Relaxed structures from a DFT study of interstitial Cu at the double Shockley stacking fault (6,2) on (0001) in SiC (P63mc); 4H polytype

They can include metastable forms, forms that only their symmetry keeps from distorting, and reference structures, such as a clean host or a free molecule. Many lattices were held, and may come from another functional. Learned potentials proposed many of the starting structures, and made any amorphous part.

A periodic cell with the fault and a point defect at one site (144 C, 1 Cu and 144 Si atoms, charge +1), relaxed in r2SCAN:
289
Lattice="9.2277 -5.3276 0 0 10.6552 0 -1.538 0.8879 30.1994" pbc="T T T"
Si 4.614 -2.662 0.013
Si 7.69 -2.662 0.014
Si 0 0.002 0.014
Si 3.076 0.002 0.013
Si 6.152 0.002 0.013
Si 1.538 2.665 0.014
Si 4.614 2.665 0.013
Si 7.69 2.665 0.013
Si 0 5.329 0.014
Si 3.076 5.329 0.014
Si 6.152 5.329 0.014
Si 1.538 7.993 0.014
C 4.614 -2.662 1.895
C 7.69 -2.662 1.895
C 0 0.001 1.895
C 3.076 0.001 1.895
C 6.152 0.002 1.895
C 1.538 2.665 1.895
C 4.614 2.665 1.895
C 7.69 2.665 1.895
C 0 5.329 1.895
C 3.076 5.329 1.895
C 6.152 5.329 1.895
C 1.538 7.993 1.895
Si 7.69 -4.438 2.526
Si 3.076 -1.774 2.526
Si 6.152 -1.774 2.526
Si 1.538 0.889 2.526
Si 4.614 0.89 2.526
Si 7.69 0.89 2.526
Si 0 3.553 2.526
Si 3.076 3.553 2.526
Si 6.152 3.553 2.526
Si 1.538 6.217 2.526
Si 4.614 6.217 2.526
Si 0 8.881 2.526
C 7.691 -4.438 4.416
C 3.077 -1.774 4.416
C 6.153 -1.774 4.416
C 1.539 0.89 4.416
C 4.615 0.89 4.416
C 7.691 0.89 4.416
C 0.001 3.554 4.416
C 3.077 3.554 4.416
C 6.153 3.554 4.416
C 1.539 6.218 4.416
C 4.615 6.218 4.416
C 0.001 8.881 4.416
Si 4.615 -2.662 5.037
Si 7.69 -2.662 5.037
Si 0.001 0.002 5.037
Si 3.077 0.002 5.037
Si 6.153 0.002 5.037
Si 1.539 2.666 5.037
Si 4.615 2.666 5.037
Si 7.69 2.666 5.037
Si 0.001 5.33 5.037
Si 3.077 5.33 5.037
Si 6.153 5.33 5.037
Si 1.539 7.994 5.037
C 4.615 -2.661 6.923
C 7.69 -2.661 6.923
C 0.001 0.003 6.923
C 3.077 0.003 6.923
C 6.153 0.003 6.923
C 1.539 2.667 6.923
C 4.615 2.667 6.923
C 7.69 2.667 6.923
C 0.001 5.331 6.923
C 3.077 5.331 6.923
C 6.152 5.331 6.923
C 1.539 7.995 6.923
Si 1.539 -0.885 7.55
Si 4.615 -0.885 7.55
Si 7.691 -0.885 7.55
Si 0.001 1.779 7.55
Si 3.077 1.779 7.55
Si 6.153 1.779 7.55
Si 1.539 4.443 7.55
Si 4.615 4.443 7.55
Si 7.69 4.443 7.55
Si 3.077 7.107 7.55
Si 6.153 -3.548 7.55
Si 0.001 7.107 7.55
C 6.153 -3.548 9.445
C 1.539 -0.884 9.444
C 4.615 -0.884 9.444
C 7.692 -0.885 9.444
C 0.001 1.779 9.444
C 3.077 1.779 9.444
C 6.153 1.779 9.444
C 1.539 4.443 9.444
C 4.615 4.443 9.444
C 7.69 4.443 9.444
C 0.001 7.107 9.445
C 3.077 7.108 9.444
Si 4.615 -2.66 10.062
Si 7.691 -2.661 10.062
Si 0 0.003 10.061
Si 3.077 0.003 10.061
Si 6.154 0.003 10.061
Si 1.539 2.667 10.061
Si 4.616 2.667 10.061
Si 7.691 2.667 10.062
Si 0.002 5.331 10.062
Si 3.077 5.332 10.061
Si 6.152 5.331 10.062
Si 1.539 7.996 10.062
C 4.616 -2.659 11.953
C 7.693 -2.662 11.953
C -0.001 0.002 11.952
C 3.078 0.003 11.952
C 6.157 0.002 11.951
C 1.54 2.667 11.952
C 4.616 2.667 11.952
C 7.691 2.666 11.953
C 0.004 5.33 11.953
C 3.078 5.334 11.951
C 6.152 5.331 11.954
C 1.539 7.996 11.953
Si 7.69 -4.438 12.572
Si 3.078 -1.772 12.572
Si 6.156 -1.774 12.571
Si 1.537 0.889 12.566
Si 4.619 0.889 12.566
Si 7.694 0.889 12.571
Si 0.002 3.555 12.572
Si 3.078 3.559 12.566
Si 6.154 3.555 12.572
Si 1.54 6.222 12.571
Si 4.615 6.222 12.571
Si -0.001 8.881 12.571
C 3.079 -1.772 14.468
C 6.16 -1.775 14.465
C 1.536 0.888 14.459
C 4.622 0.888 14.459
C 7.697 0.888 14.465
C 0.004 3.554 14.468
C 3.079 3.56 14.459
C 6.154 3.554 14.468
C 1.541 6.224 14.465
C 4.616 6.224 14.465
C 7.688 6.215 14.465
C -0.002 8.88 14.465
Si 3.079 1.779 15.047
Si 6.154 -3.549 15.089
Si 4.624 -0.89 15.075
Si 7.694 -0.886 15.09
Si -0.005 1.775 15.075
Si 6.162 1.775 15.075
Si 7.691 4.442 15.09
Si 1.54 4.451 15.075
Si 4.617 4.451 15.075
Si 0.003 7.106 15.089
Si 3.078 7.108 15.09
Si 1.533 9.765 15.075
C 3.079 1.779 16.902
C 6.154 -3.549 16.985
C 4.637 -0.904 16.973
C 7.692 -0.885 16.987
C -0.024 1.771 16.973
C 6.181 1.77 16.973
C 7.692 4.442 16.987
C 1.534 4.47 16.973
C 4.623 4.47 16.973
C 0.002 7.106 16.985
C 3.078 7.107 16.987
C 1.52 9.751 16.973
Si 3.078 -0.095 17.542
Si 1.455 2.716 17.542
Si 4.701 2.715 17.542
Si 7.677 -2.658 17.617
Si 6.16 0 17.614
Si 7.707 2.67 17.617
Si -0.008 5.342 17.617
Si 3.078 5.337 17.613
Si 6.164 5.341 17.617
Si 1.536 7.98 17.617
Si 4.621 7.98 17.617
Si -0.003 10.655 17.613
Cu 3.077 1.778 18.866
C 4.619 -2.665 19.507
C 7.686 -2.662 19.507
C 3.078 -0.071 19.538
C 6.177 -0.011 19.505
C 1.476 2.704 19.537
C 4.679 2.703 19.538
C 7.697 2.666 19.507
C -0.001 5.335 19.507
C 6.155 5.335 19.507
C 3.077 5.358 19.505
C 1.536 7.99 19.507
C -0.023 10.645 19.505
Si 7.68 -4.432 20.143
Si 6.154 -1.785 20.144
Si 7.702 0.896 20.144
Si 1.529 6.225 20.143
Si 4.625 6.225 20.143
Si 0 8.871 20.143
Si 1.456 0.843 20.211
Si 4.698 0.843 20.212
Si -0.03 3.572 20.154
Si 6.184 3.572 20.154
Si 3.077 3.65 20.211
Si 3.077 8.846 20.154
C 7.69 -4.435 22.027
C 6.15 -1.774 22.027
C 7.689 0.892 22.027
C -0.007 3.559 22.033
C 6.159 3.559 22.034
C 1.537 6.217 22.027
C 4.615 6.217 22.027
C 0.002 8.882 22.027
C 3.076 8.874 22.034
C 1.532 0.887 22.057
C 4.621 0.887 22.058
C 3.076 3.562 22.057
Si 6.152 -3.549 22.668
Si 4.613 -0.898 22.679
Si 7.684 -0.882 22.671
Si -0.011 1.785 22.679
Si 3.076 1.779 22.676
Si 6.163 1.786 22.679
Si 1.526 4.449 22.679
Si 4.625 4.449 22.679
Si 7.695 4.446 22.671
Si 0 7.106 22.668
Si 3.076 7.1 22.671
Si 1.538 9.757 22.679
C 6.151 -3.549 24.554
C 1.538 -0.889 24.559
C 4.612 -0.889 24.56
C 7.686 -0.884 24.556
C -0.003 1.78 24.559
C 3.075 1.778 24.556
C 6.153 1.78 24.56
C 1.534 4.443 24.559
C 4.616 4.443 24.559
C 7.692 4.444 24.556
C -0.001 7.106 24.554
C 3.075 7.103 24.556
Si 7.688 -4.437 25.188
Si 6.151 -1.775 25.188
Si 1.536 0.889 25.187
Si 4.614 0.889 25.187
Si 7.69 0.89 25.188
Si -0.004 3.556 25.189
Si 3.075 3.555 25.187
Si 6.154 3.556 25.189
Si 1.536 6.218 25.188
Si 4.614 6.219 25.188
Si -0.001 8.88 25.188
Si 3.075 8.878 25.189
C 7.689 -4.438 27.066
C 3.076 -1.775 27.066
C 6.152 -1.774 27.066
C 1.538 0.89 27.065
C 4.614 0.89 27.065
C 7.69 0.89 27.066
C -0.001 3.554 27.066
C 3.076 3.554 27.065
C 6.152 3.554 27.066
C 1.537 6.218 27.066
C 4.614 6.218 27.066
C 0 8.881 27.066
Si 4.614 -2.662 27.701
Si 7.689 -2.662 27.701
Si -0.001 0.002 27.7
Si 3.076 0.002 27.7
Si 6.152 0.002 27.7
Si 1.538 2.666 27.7
Si 4.614 2.666 27.7
Si 7.69 2.666 27.701
Si 0 5.33 27.701
Si 3.076 5.33 27.7
Si 6.152 5.33 27.701
Si 1.538 7.993 27.701
C 4.614 -2.662 29.587
C 7.689 -2.662 29.587
C 0 0.002 29.587
C 3.076 0.002 29.586
C 6.152 0.002 29.587
C 1.538 2.665 29.586
C 4.614 2.665 29.586
C 7.69 2.665 29.587
C 0 5.329 29.587
C 3.076 5.329 29.587
C 6.152 5.329 29.587
C 1.538 7.993 29.587

A periodic cell with the fault and a point defect at one site (144 C, 1 Cu and 144 Si atoms, charge +1), relaxed in r2SCAN:
289
Lattice="9.2277 -5.3276 0 0 10.6552 0 -1.538 0.8879 30.1994" pbc="T T T"
Si 4.615 -2.661 0.003
Si 7.691 -2.661 0.003
Si 0.001 0.003 0.003
Si 3.077 0.003 0.003
Si 6.153 0.003 0.003
Si 1.539 2.667 0.003
Si 4.615 2.667 0.003
Si 7.691 2.667 0.003
Si 0.001 5.33 0.003
Si 3.077 5.33 0.003
Si 6.153 5.33 0.003
Si 1.539 7.994 0.003
C 4.615 -2.661 1.889
C 7.691 -2.661 1.889
C 0.001 0.003 1.89
C 3.077 0.003 1.889
C 6.153 0.003 1.889
C 1.539 2.666 1.889
C 4.615 2.666 1.889
C 7.691 2.666 1.889
C 0.001 5.33 1.889
C 3.077 5.33 1.889
C 6.153 5.33 1.889
C 1.539 7.994 1.889
Si 7.691 -4.437 2.516
Si 3.077 -1.773 2.516
Si 6.153 -1.773 2.515
Si 1.539 0.891 2.516
Si 4.615 0.891 2.515
Si 7.691 0.89 2.515
Si 0.001 3.554 2.516
Si 3.077 3.554 2.515
Si 6.153 3.554 2.516
Si 1.539 6.218 2.515
Si 4.615 6.218 2.515
Si 0.001 8.882 2.516
C 7.69 -4.437 4.411
C 3.077 -1.773 4.41
C 6.152 -1.773 4.409
C 1.539 0.891 4.411
C 4.615 0.891 4.409
C 7.69 0.891 4.409
C 0.001 3.555 4.41
C 3.077 3.555 4.409
C 6.152 3.555 4.41
C 1.539 6.218 4.409
C 4.614 6.219 4.409
C 0.001 8.882 4.411
Si 4.614 -2.661 5.027
Si 7.689 -2.66 5.027
Si 0 0.003 5.027
Si 3.077 0.003 5.027
Si 6.152 0.003 5.027
Si 1.539 2.668 5.027
Si 4.614 2.667 5.027
Si 7.69 2.666 5.027
Si 0 5.331 5.027
Si 3.076 5.331 5.026
Si 6.151 5.331 5.027
Si 1.539 7.994 5.027
C 4.614 -2.661 6.917
C 7.688 -2.659 6.917
C 0 0.003 6.918
C 3.078 0.004 6.917
C 6.152 0.004 6.917
C 1.539 2.669 6.917
C 4.613 2.667 6.917
C 7.689 2.665 6.917
C 0 5.332 6.917
C 3.076 5.331 6.917
C 6.149 5.331 6.917
C 1.539 7.993 6.917
Si 6.151 -3.548 7.541
Si 1.541 -0.887 7.536
Si 4.616 -0.886 7.541
Si 7.69 -0.882 7.541
Si 0 1.783 7.536
Si 3.076 1.779 7.541
Si 6.149 1.778 7.541
Si 1.538 4.446 7.541
Si 4.611 4.442 7.541
Si 7.686 4.441 7.536
Si 0 7.107 7.541
Si 3.078 7.106 7.541
C 6.152 -3.549 9.442
C 1.543 -0.888 9.433
C 4.619 -0.888 9.439
C 7.69 -0.879 9.439
C 0 1.785 9.433
C 3.075 1.779 9.442
C 6.147 1.777 9.439
C 1.537 4.449 9.439
C 4.609 4.44 9.439
C 7.684 4.44 9.433
C 0 7.107 9.442
C 3.081 7.104 9.439
Si 7.689 -2.652 10.047
Si 0 0.003 10.019
Si 3.084 -0.001 10.047
Si 1.538 2.676 10.047
Si 7.682 2.662 10.047
Si 6.144 5.327 10.047
Si 1.545 7.99 10.047
Si 4.615 -2.661 10.062
Si 6.152 0.003 10.061
Si 4.612 2.666 10.062
Si 0 5.332 10.062
Si 3.076 5.331 10.061
C 7.684 -2.634 11.944
C 0 0.003 11.875
C 3.103 -0.005 11.944
C 7.67 2.647 11.944
C 1.545 2.694 11.944
C 6.125 5.323 11.944
C 1.559 7.975 11.944
C 4.614 -2.661 11.958
C 6.152 0.003 11.957
C 4.614 2.667 11.958
C 0 5.331 11.958
C 3.076 5.331 11.957
Si 7.606 -4.388 12.514
Si 1.623 0.94 12.514
Si 0 8.784 12.513
Si 3.082 -1.776 12.585
Si 6.142 -1.762 12.588
Si 4.629 0.894 12.588
Si 7.686 0.876 12.588
Si 0 3.561 12.585
Si 3.086 3.566 12.588
Si 6.147 3.552 12.585
Si 1.543 6.204 12.588
Si 4.6 6.222 12.588
Cu 0.001 0.001 13.842
C 7.627 -4.4 14.509
C 3.101 -1.787 14.476
C 6.151 -1.768 14.479
C 1.603 0.927 14.509
C 4.62 0.89 14.479
C 7.687 0.886 14.479
C 6.129 3.54 14.477
C 0.001 3.582 14.477
C 3.079 3.559 14.479
C 1.542 6.214 14.479
C 4.609 6.217 14.479
C 0.001 8.808 14.509
Si 6.121 -3.531 15.126
Si 4.625 -0.88 15.115
Si 7.681 -0.879 15.116
Si 3.108 1.796 15.126
Si 6.152 1.767 15.116
Si 1.549 4.449 15.116
Si 4.604 4.447 15.116
Si 0.001 7.07 15.126
Si 3.077 7.094 15.116
Si 1.622 -0.934 15.184
Si 0.001 1.874 15.183
Si 7.608 4.394 15.184
C 6.146 -3.545 17.007
C 1.546 -0.89 17.031
C 4.615 -0.884 17
C 7.69 -0.887 17
C 0.001 1.786 17.031
C 3.085 1.782 17.007
C 6.155 1.778 17
C 1.541 4.441 17
C 4.616 4.444 17
C 7.685 4.438 17.031
C 0.001 7.097 17.007
C 3.075 7.105 17
Si 4.609 -2.658 17.639
Si 7.679 -2.655 17.647
Si 0.002 0.002 17.644
Si 3.089 0.009 17.647
Si 6.153 0.002 17.636
Si 1.551 2.672 17.647
Si 4.621 2.669 17.639
Si 7.692 2.653 17.647
Si 0.001 5.323 17.639
Si 3.077 5.33 17.636
Si 6.142 5.337 17.647
Si 1.539 7.981 17.647
C 4.612 -2.66 19.518
C 7.688 -2.66 19.522
C 0.001 0.002 19.519
C 3.079 0.004 19.522
C 6.153 0.002 19.516
C 1.542 2.667 19.522
C 4.618 2.668 19.518
C 7.691 2.663 19.522
C 0.001 5.327 19.518
C 3.077 5.33 19.516
C 6.15 5.332 19.522
C 1.539 7.991 19.522
Si 7.689 -4.436 20.151
Si 3.076 -1.773 20.152
Si 6.15 -1.772 20.151
Si 1.54 0.891 20.152
Si 4.617 0.892 20.151
Si 7.691 0.887 20.151
Si 0.001 3.554 20.152
Si 3.08 3.555 20.151
Si 6.153 3.554 20.152
Si 1.539 6.215 20.151
Si 4.612 6.22 20.151
Si 0.001 8.88 20.152
C 7.69 -4.437 22.03
C 3.075 -1.773 22.03
C 6.151 -1.772 22.03
C 1.538 0.891 22.03
C 4.615 0.892 22.03
C 7.69 0.89 22.03
C 0 3.554 22.03
C 3.077 3.555 22.03
C 6.152 3.555 22.03
C 1.538 6.217 22.03
C 4.613 6.219 22.03
C 0 8.882 22.03
Si 6.151 -3.548 22.664
Si 1.538 -0.885 22.664
Si 4.614 -0.884 22.664
Si 7.69 -0.886 22.664
Si 0 1.779 22.664
Si 3.077 1.779 22.664
Si 6.153 1.779 22.664
Si 1.538 4.442 22.664
Si 4.614 4.443 22.664
Si 7.69 4.443 22.664
Si 0 7.106 22.664
Si 3.075 7.107 22.664
C 6.152 -3.549 24.551
C 1.538 -0.885 24.551
C 4.614 -0.885 24.551
C 7.69 -0.885 24.551
C 0 1.779 24.551
C 3.076 1.779 24.551
C 6.152 1.779 24.551
C 1.538 4.442 24.551
C 4.614 4.443 24.551
C 7.69 4.443 24.551
C 0 7.106 24.551
C 3.076 7.107 24.551
Si 7.69 -4.437 25.177
Si 3.076 -1.773 25.177
Si 6.152 -1.773 25.177
Si 1.538 0.891 25.177
Si 4.614 0.891 25.177
Si 7.69 0.891 25.177
Si 0 3.554 25.177
Si 3.076 3.555 25.177
Si 6.152 3.555 25.177
Si 1.538 6.218 25.177
Si 4.614 6.219 25.177
Si 0 8.882 25.177
C 7.69 -4.437 27.059
C 3.076 -1.773 27.059
C 6.152 -1.773 27.059
C 1.538 0.891 27.059
C 4.614 0.891 27.059
C 7.69 0.891 27.059
C 0 3.555 27.059
C 3.076 3.555 27.059
C 6.152 3.555 27.059
C 1.538 6.218 27.059
C 4.614 6.219 27.059
C 0 8.882 27.059
Si 4.614 -2.661 27.69
Si 7.69 -2.661 27.69
Si 0 0.003 27.69
Si 3.076 0.003 27.69
Si 6.152 0.003 27.69
Si 1.538 2.667 27.69
Si 4.614 2.667 27.69
Si 7.69 2.667 27.69
Si 0.001 5.331 27.69
Si 3.076 5.331 27.69
Si 6.152 5.331 27.69
Si 1.538 7.994 27.69
C 4.615 -2.661 29.581
C 7.691 -2.661 29.581
C 0.001 0.003 29.581
C 3.077 0.003 29.581
C 6.153 0.003 29.581
C 1.539 2.667 29.581
C 4.615 2.667 29.581
C 7.691 2.667 29.581
C 0.001 5.33 29.581
C 3.077 5.33 29.581
C 6.153 5.33 29.581
C 1.539 7.994 29.581

A periodic cell with the fault and a point defect at one site (144 C, 1 Cu and 144 Si atoms, charge +1), relaxed in r2SCAN:
289
Lattice="9.2277 -5.3276 0 0 10.6552 0 -1.538 0.8879 30.1994" pbc="T T T"
Si 7.677 -2.661 0.007
Si 6.158 -0.003 0.003
Si 9.219 0.01 0.007
Si 7.705 2.667 0.007
Si 3.077 5.333 0.002
Si 6.163 5.338 0.007
Si 9.224 5.324 0.003
Si 1.535 7.977 0.007
Si 4.619 7.977 0.007
Cu 3.076 1.775 1.274
C 7.685 -2.666 1.897
C 3.078 -0.077 1.923
C 6.178 -0.015 1.894
C 1.473 2.702 1.923
C 4.681 2.701 1.922
C 7.697 2.662 1.897
C -0.001 5.333 1.897
C 6.155 5.332 1.897
C 3.077 5.356 1.893
C 1.535 7.987 1.897
C 4.619 7.987 1.897
C -0.023 10.641 1.893
Si 6.154 -1.788 2.538
Si 7.702 0.892 2.538
Si -0.031 3.57 2.547
Si 6.185 3.569 2.547
Si 1.53 6.222 2.538
Si 4.624 6.222 2.538
Si 7.68 6.22 2.538
Si 3.077 8.842 2.547
Si 0 8.867 2.538
Si 1.455 0.839 2.606
Si 4.699 0.839 2.605
Si 3.077 3.648 2.605
C 7.691 -4.439 4.428
C 6.151 -1.777 4.429
C 7.69 0.888 4.429
C -0.007 3.556 4.432
C 6.16 3.555 4.432
C 1.538 6.214 4.428
C 4.615 6.214 4.428
C 0.002 8.879 4.428
C 3.077 8.87 4.432
C 1.533 0.884 4.457
C 4.621 0.884 4.457
C 3.077 3.558 4.457
Si 7.688 -2.665 5.065
Si 3.076 -0.012 5.07
Si 6.164 -0.007 5.076
Si 1.528 2.67 5.07
Si 4.625 2.669 5.07
Si 7.693 2.663 5.065
Si -0.001 5.33 5.065
Si 3.076 5.341 5.076
Si 6.153 5.33 5.064
Si 1.537 7.989 5.065
Si 4.616 7.989 5.065
Si -0.011 10.648 5.076
C 4.614 -2.664 6.943
C 7.688 -2.664 6.943
C 3.075 -0.002 6.944
C 6.154 -0.002 6.949
C 1.535 2.665 6.944
C 4.615 2.665 6.944
C 7.69 2.663 6.943
C -0.001 5.329 6.943
C 3.075 5.332 6.948
C 6.151 5.329 6.943
C 1.536 7.991 6.943
C -0.004 10.654 6.948
Si 6.151 -3.552 7.581
Si 4.614 -0.889 7.582
Si 7.692 -0.889 7.583
Si -0.003 1.776 7.582
Si 3.075 1.776 7.579
Si 6.153 1.776 7.582
Si 1.536 4.442 7.582
Si 4.614 4.442 7.582
Si 7.686 4.438 7.583
Si -0.001 7.104 7.581
Si 3.075 7.107 7.583
Si 1.536 9.766 7.582
C 6.15 -3.551 9.466
C 1.536 -0.887 9.466
C 4.613 -0.888 9.466
C 7.69 -0.888 9.467
C -0.002 1.776 9.466
C 3.075 1.776 9.464
C 6.151 1.776 9.466
C 1.537 4.441 9.466
C 4.613 4.44 9.466
C 7.687 4.44 9.467
C -0.001 7.104 9.466
C 3.075 7.105 9.467
Si 4.613 -2.663 10.095
Si 7.688 -2.664 10.095
Si -0.002 0 10.094
Si 3.075 0.001 10.094
Si 6.151 0 10.094
Si 1.537 2.664 10.094
Si 4.613 2.664 10.094
Si 7.689 2.664 10.095
Si -0.001 5.328 10.095
Si 3.075 5.329 10.094
Si 6.15 5.328 10.095
Si 1.536 7.992 10.095
C 4.613 -2.663 11.975
C 7.689 -2.664 11.975
C -0.001 0 11.975
C 3.075 0 11.974
C 6.151 0 11.975
C 1.537 2.664 11.974
C 4.613 2.664 11.974
C 7.689 2.664 11.975
C -0.001 5.328 11.975
C 3.075 5.328 11.975
C 6.151 5.328 11.975
C 1.537 7.992 11.975
Si 7.689 -4.44 12.603
Si 3.075 -1.775 12.603
Si 6.151 -1.776 12.603
Si 1.537 0.888 12.603
Si 4.613 0.888 12.603
Si 7.689 0.888 12.603
Si -0.001 3.552 12.603
Si 3.075 3.552 12.603
Si 6.151 3.552 12.603
Si 1.537 6.216 12.603
Si 4.613 6.216 12.603
Si -0.001 8.88 12.603
C 7.689 -4.44 14.486
C 3.076 -1.776 14.486
C 6.151 -1.776 14.486
C 1.538 0.888 14.486
C 4.613 0.888 14.486
C 7.689 0.888 14.486
C 0 3.552 14.486
C 3.075 3.552 14.486
C 6.151 3.552 14.486
C 1.538 6.216 14.486
C 4.613 6.216 14.486
C -0.001 8.88 14.486
Si 6.151 -3.552 15.112
Si 1.538 -0.888 15.112
Si 4.614 -0.888 15.112
Si 7.69 -0.888 15.112
Si 0 1.776 15.112
Si 3.076 1.776 15.112
Si 6.151 1.776 15.112
Si 1.538 4.44 15.112
Si 4.613 4.44 15.112
Si 7.689 4.44 15.112
Si 0 7.104 15.112
Si 3.075 7.104 15.112
C 6.152 -3.552 16.997
C 1.538 -0.888 16.997
C 4.614 -0.888 16.997
C 7.69 -0.888 16.997
C 0 1.776 16.997
C 3.076 1.776 16.997
C 6.152 1.776 16.997
C 1.538 4.44 16.997
C 4.614 4.44 16.997
C 7.69 4.44 16.997
C 0 7.103 16.997
C 3.076 7.103 16.997
Si 4.614 -2.664 17.62
Si 7.69 -2.664 17.621
Si 0 0 17.621
Si 3.076 0 17.621
Si 6.152 0 17.62
Si 1.538 2.664 17.621
Si 4.614 2.664 17.621
Si 7.69 2.664 17.62
Si 0 5.328 17.621
Si 3.076 5.328 17.621
Si 6.152 5.328 17.62
Si 1.538 7.991 17.62
C 4.614 -2.663 19.507
C 7.69 -2.664 19.508
C 0 0 19.508
C 3.076 0 19.508
C 6.152 0 19.508
C 1.538 2.664 19.508
C 4.614 2.664 19.508
C 7.69 2.664 19.507
C 0 5.328 19.508
C 3.076 5.328 19.508
C 6.152 5.328 19.508
C 1.538 7.992 19.508
Si 7.69 -4.439 20.129
Si 3.076 -1.776 20.129
Si 6.151 -1.775 20.129
Si 1.538 0.888 20.129
Si 4.614 0.888 20.129
Si 7.689 0.888 20.129
Si 0 3.552 20.129
Si 3.076 3.552 20.129
Si 6.152 3.552 20.129
Si 1.538 6.216 20.129
Si 4.614 6.216 20.129
Si 0 8.879 20.129
C 7.689 -4.439 22.018
C 3.075 -1.776 22.017
C 6.151 -1.775 22.017
C 1.537 0.888 22.018
C 4.613 0.889 22.018
C 7.689 0.889 22.017
C -0.001 3.552 22.018
C 3.076 3.553 22.018
C 6.152 3.553 22.017
C 1.537 6.216 22.018
C 4.614 6.217 22.017
C -0.001 8.879 22.017
Si 6.151 -3.551 22.642
Si 1.537 -0.889 22.641
Si 4.613 -0.887 22.642
Si 7.688 -0.887 22.642
Si -0.001 1.776 22.642
Si 3.076 1.776 22.642
Si 6.151 1.777 22.642
Si 1.537 4.44 22.642
Si 4.614 4.441 22.641
Si 7.69 4.44 22.642
Si -0.001 7.104 22.642
Si 3.076 7.104 22.642
C 6.152 -3.55 24.538
C 4.613 -0.888 24.538
C 7.687 -0.886 24.537
C 0 1.776 24.539
C 3.076 1.776 24.539
C 6.151 1.777 24.538
C 1.538 4.44 24.539
C 4.616 4.441 24.537
C 7.691 4.44 24.538
C -0.001 7.103 24.538
C 3.077 7.103 24.538
C 1.538 9.765 24.537
Si 7.689 -4.44 25.153
Si 6.15 -1.775 25.155
Si 1.538 0.884 25.15
Si 4.615 0.888 25.153
Si 7.688 0.889 25.155
Si -0.003 3.554 25.15
Si 3.079 3.554 25.15
Si 6.154 3.553 25.155
Si 1.538 6.217 25.153
Si 4.616 6.217 25.155
Si 0 8.877 25.155
Si 3.076 8.877 25.155
C 6.15 -1.775 27.048
C 1.539 0.882 27.044
C 4.618 0.886 27.046
C 7.688 0.89 27.048
C -0.004 3.554 27.044
C 3.082 3.554 27.044
C 6.156 3.553 27.048
C 1.539 6.219 27.046
C 4.618 6.217 27.048
C 7.688 6.214 27.046
C 0.001 8.876 27.048
C 3.077 8.876 27.048
Si 1.539 2.664 27.636
Si 4.615 -2.664 27.677
Si 7.682 -2.667 27.662
Si 3.084 -0.006 27.662
Si 6.154 -0.001 27.677
Si 4.623 2.66 27.662
Si 7.691 2.664 27.677
Si -0.001 5.336 27.662
Si 3.078 5.336 27.662
Si 6.151 5.327 27.677
Si 1.539 7.993 27.677
Si -0.006 10.649 27.662
C 1.54 2.664 29.5
C 4.615 -2.664 29.577
C 7.665 -2.672 29.564
C 3.097 -0.02 29.564
C 6.153 -0.001 29.579
C 4.641 2.656 29.564
C 7.691 2.663 29.577
C 6.153 5.327 29.579
C -0.006 5.354 29.564
C 3.084 5.353 29.564
C 1.539 7.991 29.579
C -0.018 10.636 29.564
Si 1.539 0.793 30.131
Si -0.081 3.599 30.13
Si 3.159 3.598 30.131
